Relaxed crystal structures

ScS2 (C2/m), relaxed in r2SCAN:
{"group": "C2/m", "cell": {"a": 13.582, "b": 3.749, "c": 5.103, "beta": 100.05}, "sites": [["Sc", "4i", 0.1739, 0, 0.2142], ["S", "4i", 0.1909, 0, 0.7225], ["S", "4i", 0.4604, 0, 0.8057]]}

YS2 (Immm), relaxed in r2SCAN:
{"group": "Immm", "cell": {"a": 3.95, "b": 5.392, "c": 12.806}, "sites": [["Y", "4i", 0, 0, 0.348], ["S", "4g", 0, 0.3036, 0], ["S", "4j", 0.5, 0, 0.2082]]}

ScS2 (Immm), relaxed in r2SCAN:
{"group": "Immm", "cell": {"a": 3.698, "b": 5.169, "c": 12.183}, "sites": [["Sc", "4i", 0, 0, 0.3488], ["S", "4g", 0, 0.297, 0], ["S", "4j", 0.5, 0, 0.21]]}

ScTe2 (C2/m), relaxed in r2SCAN:
{"group": "C2/m", "cell": {"a": 15.518, "b": 4.154, "c": 5.843, "beta": 98.42}, "sites": [["Sc", "4i", 0.1803, 0, 0.2238], ["Te", "4i", 0.1828, 0, 0.7257], ["Te", "4i", 0.455, 0, 0.7773]]}

YSe2 (C2/m), relaxed in r2SCAN:
{"group": "C2/m", "cell": {"a": 14.83, "b": 4.151, "c": 5.629, "beta": 102.67}, "sites": [["Y", "4i", 0.167, 0, 0.2016], ["Se", "4i", 0.1947, 0, 0.7188], ["Se", "4i", 0.4687, 0, 0.7838]]}

LuSe2 (C2/m), relaxed in r2SCAN:
{"group": "C2/m", "cell": {"a": 14.666, "b": 4.057, "c": 5.536, "beta": 100.24}, "sites": [["Lu", "4i", 0.1717, 0, 0.2127], ["Se", "4i", 0.1907, 0, 0.7224], ["Se", "4i", 0.4638, 0, 0.7884]]}
